Relaxed surfaces of SrBaNi2O4 (I4/mmm)

Miller indices refer to the conventional cell with roughly a = 5.5 Å, c = 7.4 Å. A slab's termination, or an adsorbate's site, needn't be the most stable one. Unless it was free, the lattice is the bulk crystal's, which may come from another functional.

A (112) slab (4 Ba, 8 Ni, 16 O and 4 Sr atoms, net moment 8 μB), relaxed in r2SCAN:
32
Lattice="5.4172 0 0 0 7.5935 0 0 0 26.6157" pbc="T T F"
O 1.328 1.812 8.295
Ba 0.077 3.76 8.947
Ni 2.773 1.861 9.329
O 2.755 7.491 9.298
Sr 0.107 0.102 9.361
O 2.695 3.885 9.376
Ni 2.969 5.698 9.478
O 4.332 1.946 10.496
O 4.588 5.679 10.569
O 0.443 0.021 11.936
Ni 0.457 1.928 11.899
O 0.466 3.805 11.877
Ni 0.474 5.692 11.923
Ba 3.16 0.014 12.02
Sr 3.156 3.776 11.95
O 1.837 5.705 13.259
O 1.985 1.908 13.357
Ba 0.662 3.811 14.596
O 3.356 0.008 14.739
Ni 3.348 1.896 14.692
O 3.379 3.818 14.68
Ni 3.365 5.725 14.717
Sr 0.666 7.573 14.665
O 4.652 1.882 16.047
O 4.908 5.743 16.119
Ni 0.853 1.901 17.138
O 1.128 0.089 17.24
O 1.067 3.694 17.318
Sr 3.716 3.899 17.254
Ni 1.05 5.658 17.287
Ba 3.745 7.557 17.669
O 2.494 5.609 18.321

A (112) slab (8 Ba, 16 Ni, 32 O and 8 Sr atoms, net moment 19.5 μB), relaxed in r2SCAN:
64
Lattice="7.5935 0 0 0 10.8344 0 0 0 26.6157" pbc="T T F"
O 0 7.34 8.701
O 3.797 7.65 8.802
O 3.797 2.416 8.965
O 0 2.488 9.01
Ni 1.906 2.264 9.187
Ni 5.688 2.264 9.187
Ba 3.797 5.062 9.174
Ni 1.855 7.58 9.203
Ni 5.738 7.58 9.203
Ba 3.797 10.415 9.243
Sr 0 5.042 9.507
Sr 0 10.645 9.57
O 1.783 9.175 10.23
O 5.811 9.175 10.23
O 1.944 6.073 10.502
O 5.65 6.073 10.502
O 1.941 1.082 10.707
O 5.652 1.082 10.707
Ba 0 7.698 11.849
Sr 3.797 7.674 11.826
O 3.797 4.857 11.9
Ni 1.905 10.271 11.855
Ni 5.689 10.271 11.855
Ba 0 2.32 12.022
Sr 3.797 2.257 11.984
Ni 1.91 4.895 11.998
Ni 5.683 4.895 11.998
O 0 5.033 12.024
O 3.797 10.428 11.964
O 0 10.512 12.135
O 1.933 8.815 13.226
O 5.66 8.815 13.226
O 1.863 3.615 13.389
O 5.73 3.615 13.389
O 3.797 1.917 14.48
O 3.797 7.396 14.591
Ni 1.886 7.535 14.618
Ni 5.707 7.535 14.618
Ba 3.797 10.109 14.594
Sr 0 10.172 14.632
O 0 2.002 14.652
O 0 7.573 14.716
Ni 1.892 2.158 14.761
Ni 5.701 2.158 14.761
Ba 3.797 4.732 14.767
Sr 0 4.755 14.79
O 1.855 0.513 15.909
O 5.738 0.513 15.909
O 1.853 6.356 16.113
O 5.74 6.356 16.113
O 2.014 3.255 16.386
O 5.58 3.255 16.386
Sr 3.797 1.784 17.046
Sr 3.797 7.387 17.109
Ba 0 2.014 17.372
Ni 1.941 4.849 17.413
Ni 5.652 4.849 17.413
Ba 0 7.367 17.442
Ni 1.891 10.165 17.429
Ni 5.703 10.165 17.429
O 3.797 9.941 17.605
O 0 10.013 17.651
O 0 4.779 17.813
O 3.797 5.09 17.915
